Relaxed structures: Fd-3m LiZn(110) on P42/mnm TiO2(110)

3 cells of LiZn(110) on 4 of TiO2(110), with [001] along [001]; the film is strained by +0.7% and −2.7% in the plane and +1.1% along its normal. The learned potential PET-MAD placed the film on the substrate, for up to three pairs of terminations. DFT then relaxed up to 6 Å on each side of the interface, with the rest of the substrate held and the rest of the film rigid, and the same atoms of each slab alone.

The interface (36 Li, 96 O, 48 Ti and 36 Zn atoms), relaxed in r2SCAN+rVV10:
216
Lattice="5.9148 0 0 0 12.9754 0 0 0 44.8" pbc="T T F"
O 0.01 6.484 6.808
O 2.968 6.484 6.808
O 0.01 12.972 6.808
O 2.968 12.972 6.808
Ti 1.497 0.003 7.869
Ti 4.454 0.003 7.869
O 1.484 2.026 7.935
O 4.441 2.026 7.935
O 1.485 4.46 7.941
O 4.442 4.46 7.941
Ti 1.497 6.491 7.869
Ti 4.454 6.491 7.869
O 1.484 8.514 7.935
O 4.441 8.514 7.935
O 1.485 10.948 7.941
O 4.442 10.948 7.941
Ti 0.004 3.245 8.263
Ti 2.961 3.245 8.263
Ti 0.004 9.732 8.263
Ti 2.961 9.732 8.263
O 0 0.003 9.346
O 2.958 0.003 9.346
O 0 6.491 9.346
O 2.958 6.491 9.346
O 0 3.242 10.06
O 2.957 3.242 10.06
O 0 9.73 10.06
O 2.957 9.73 10.06
Ti 0.012 -0.001 11.198
Ti 2.969 -0.001 11.198
Ti 0.012 6.487 11.198
Ti 2.969 6.487 11.198
O 1.478 1.298 11.307
O 4.436 1.298 11.307
O 1.478 5.187 11.307
O 4.435 5.187 11.307
O 1.478 7.786 11.307
O 4.436 7.786 11.307
O 1.478 11.675 11.307
O 4.435 11.675 11.307
Ti 1.478 3.243 11.419
Ti 4.436 3.243 11.419
Ti 1.478 9.731 11.419
Ti 4.436 9.731 11.419
O 0 3.244 12.594
O 2.957 3.244 12.594
O 0 9.732 12.594
O 2.957 9.732 12.594
O 0 0 13.298
O 2.957 0 13.298
O 0 6.488 13.298
O 2.957 6.488 13.298
Ti 1.479 0 14.568
Ti 4.436 0 14.568
O 1.479 1.974 14.568
O 4.436 1.974 14.568
Ti 0 3.244 14.568
Ti 2.957 3.244 14.568
O 1.479 4.514 14.568
O 4.436 4.514 14.568
Ti 1.479 6.488 14.568
Ti 4.436 6.488 14.568
O 1.479 8.462 14.568
O 4.436 8.462 14.568
Ti 0 9.732 14.568
Ti 2.957 9.732 14.568
O 1.479 11.001 14.568
O 4.436 11.001 14.568
O 0 0 15.838
O 2.957 0 15.838
O 0 6.488 15.838
O 2.957 6.488 15.838
O 0 3.244 16.542
O 2.957 3.244 16.542
O 0 9.732 16.542
O 2.957 9.732 16.542
Ti 0 0 17.812
Ti 2.957 0 17.812
O 1.479 1.27 17.812
O 4.436 1.27 17.812
Ti 1.479 3.244 17.812
Ti 4.436 3.244 17.812
O 1.479 5.218 17.812
O 4.436 5.218 17.812
Ti 0 6.488 17.812
Ti 2.957 6.488 17.812
O 1.479 7.758 17.812
O 4.436 7.758 17.812
Ti 1.479 9.732 17.812
Ti 4.436 9.732 17.812
O 1.479 11.705 17.812
O 4.436 11.705 17.812
O 0 3.244 19.082
O 2.957 3.244 19.082
O 0 9.732 19.082
O 2.957 9.732 19.082
O 0 0 19.786
O 2.957 0 19.786
O 0 6.488 19.786
O 2.957 6.488 19.786
Ti 4.423 0.004 20.992
Ti 0.006 3.243 21.042
Ti 2.946 3.243 21.037
Ti 1.492 6.491 20.991
Ti 4.423 6.483 20.99
Ti 2.966 9.731 21.037
Ti 5.91 9.731 21.043
Ti 1.492 12.971 20.99
O 1.477 1.958 21.071
O 4.434 1.962 21.1
O 1.477 4.528 21.07
O 4.434 4.524 21.098
O 1.479 8.45 21.097
O 4.436 8.447 21.076
O 1.479 11.011 21.095
O 4.436 11.015 21.074
O 0 6.485 22.338
O 0.002 12.973 22.339
O 2.954 6.487 22.402
O 2.954 12.972 22.402
O 0.043 3.245 23.092
O 2.901 3.246 23.079
O 3 9.733 23.083
O 5.878 9.732 23.095
Ti 0.001 0.002 24.11
Ti 5.908 6.481 24.109
Ti 4.402 3.242 24.185
Ti 2.949 6.488 24.244
Ti 1.503 9.73 24.206
Ti 2.957 12.964 24.245
O 4.47 1.258 24.509
Ti 1.45 3.239 24.489
O 4.468 5.225 24.52
O 1.43 7.746 24.526
Ti 4.453 9.726 24.479
O 1.432 11.711 24.537
O 1.454 1.239 24.588
O 1.447 5.243 24.595
O 4.46 7.726 24.576
O 4.467 11.731 24.586
O 3.024 3.24 25.623
O 2.906 9.728 25.629
O 5.838 3.236 25.695
O 0.057 9.723 25.706
Li 4.875 1.611 26.36
Li 4.891 4.855 26.373
Li 0.939 8.076 26.373
Li 0.917 11.366 26.386
Zn 2.075 0.86 27.212
Zn 2.042 5.583 27.224
Zn 3.747 7.334 27.241
Zn 3.782 12.088 27.236
Li 0.594 3.204 27.382
Li 5.221 9.691 27.368
Zn 3.228 3.221 27.606
Zn 2.59 9.712 27.601
Zn 0.514 1.008 29.143
Zn 0.576 5.275 29.228
Zn 5.286 7.507 29.178
Zn 5.225 11.754 29.243
Li 3.679 1.032 29.259
Li 3.68 5.306 29.269
Li 2.123 7.517 29.264
Li 2.127 11.796 29.267
Zn 5.034 3.159 29.479
Zn 0.777 9.65 29.481
Li 1.967 3.109 29.634
Li 3.835 9.597 29.635
Zn 2.177 0.967 31.456
Li 5.132 0.959 31.452
Zn 2.18 5.292 31.463
Li 5.119 5.298 31.484
Li 0.683 7.449 31.467
Zn 3.631 7.455 31.457
Li 0.693 11.783 31.489
Zn 3.628 11.78 31.464
Zn 3.61 3.127 31.563
Zn 2.2 9.616 31.567
Li 5.188 9.624 31.646
Li 0.62 3.137 31.65
Zn 0.708 0.966 33.694
Li 3.614 0.966 33.664
Li 2.196 3.129 33.664
Zn 5.101 3.128 33.695
Zn 0.708 5.291 33.694
Li 3.614 5.291 33.664
Li 2.196 7.454 33.664
Zn 5.101 7.453 33.695
Zn 0.708 9.616 33.694
Li 3.614 9.616 33.664
Li 2.196 11.779 33.664
Zn 5.101 11.778 33.695
Li 5.055 0.963 35.722
Li 0.753 3.125 35.722
Li 5.055 5.288 35.722
Li 0.753 7.45 35.722
Li 5.055 9.613 35.722
Li 0.753 11.775 35.722
Zn 2.196 0.962 35.872
Zn 3.61 3.125 35.876
Zn 2.196 5.287 35.872
Zn 3.61 7.45 35.876
Zn 2.196 9.612 35.872
Zn 3.61 11.775 35.876
Zn 0.574 0.965 37.821
Zn 5.232 3.127 37.822
Zn 0.574 5.29 37.821
Zn 5.232 7.452 37.822
Zn 0.574 9.615 37.821
Zn 5.232 11.777 37.822
Li 3.736 0.966 38.082
Li 2.067 3.128 38.088
Li 3.736 5.291 38.082
Li 2.067 7.454 38.088
Li 3.736 9.616 38.082
Li 2.067 11.779 38.088

The strained slab of Fd-3m LiZn(110) alone (36 Li and 36 Zn atoms), relaxed in r2SCAN+rVV10:
72
Lattice="5.9148 0 0 0 12.9754 0 0 0 24" pbc="T T F"
Li 5.017 0.954 6.438
Li 0.783 3.117 6.441
Li 5.017 5.279 6.438
Li 0.783 7.442 6.441
Li 5.017 9.605 6.438
Li 0.783 11.767 6.441
Zn 2.264 0.954 6.718
Zn 3.537 3.117 6.719
Zn 2.264 5.279 6.718
Zn 3.537 7.442 6.719
Zn 2.264 9.604 6.718
Zn 3.537 11.767 6.719
Zn 0.643 0.953 8.678
Zn 5.158 3.115 8.68
Zn 0.643 5.278 8.678
Zn 5.158 7.441 8.68
Zn 0.643 9.603 8.678
Zn 5.158 11.766 8.68
Li 3.713 0.953 8.835
Li 2.088 3.115 8.836
Li 3.713 5.278 8.835
Li 2.088 7.441 8.837
Li 3.713 9.603 8.835
Li 2.088 11.766 8.837
Zn 2.154 0.954 10.879
Li 5.151 0.955 10.938
Li 0.651 3.117 10.939
Zn 3.648 3.117 10.88
Zn 2.154 5.28 10.879
Li 5.151 5.28 10.938
Li 0.651 7.442 10.939
Zn 3.648 7.442 10.88
Zn 2.154 9.605 10.879
Li 5.151 9.605 10.938
Li 0.651 11.768 10.939
Zn 3.648 11.767 10.88
Li 3.611 0.956 13.043
Li 2.193 3.119 13.044
Li 3.611 5.281 13.043
Li 2.193 7.444 13.044
Li 3.611 9.606 13.043
Li 2.193 11.769 13.044
Zn 0.704 0.956 13.074
Zn 5.097 3.118 13.075
Zn 0.704 5.281 13.074
Zn 5.097 7.443 13.075
Zn 0.704 9.606 13.074
Zn 5.097 11.768 13.075
Li 5.052 0.953 15.101
Li 0.75 3.115 15.102
Li 5.052 5.278 15.101
Li 0.75 7.44 15.102
Li 5.052 9.603 15.101
Li 0.75 11.765 15.102
Zn 2.193 0.952 15.252
Zn 3.606 3.115 15.256
Zn 2.193 5.277 15.252
Zn 3.606 7.44 15.256
Zn 2.193 9.602 15.252
Zn 3.606 11.765 15.256
Zn 0.57 0.955 17.2
Zn 5.229 3.117 17.201
Zn 0.57 5.28 17.2
Zn 5.229 7.442 17.201
Zn 0.57 9.605 17.2
Zn 5.229 11.767 17.201
Li 3.733 0.956 17.461
Li 2.063 3.119 17.467
Li 3.733 5.281 17.461
Li 2.063 7.444 17.467
Li 3.733 9.606 17.461
Li 2.063 11.769 17.467
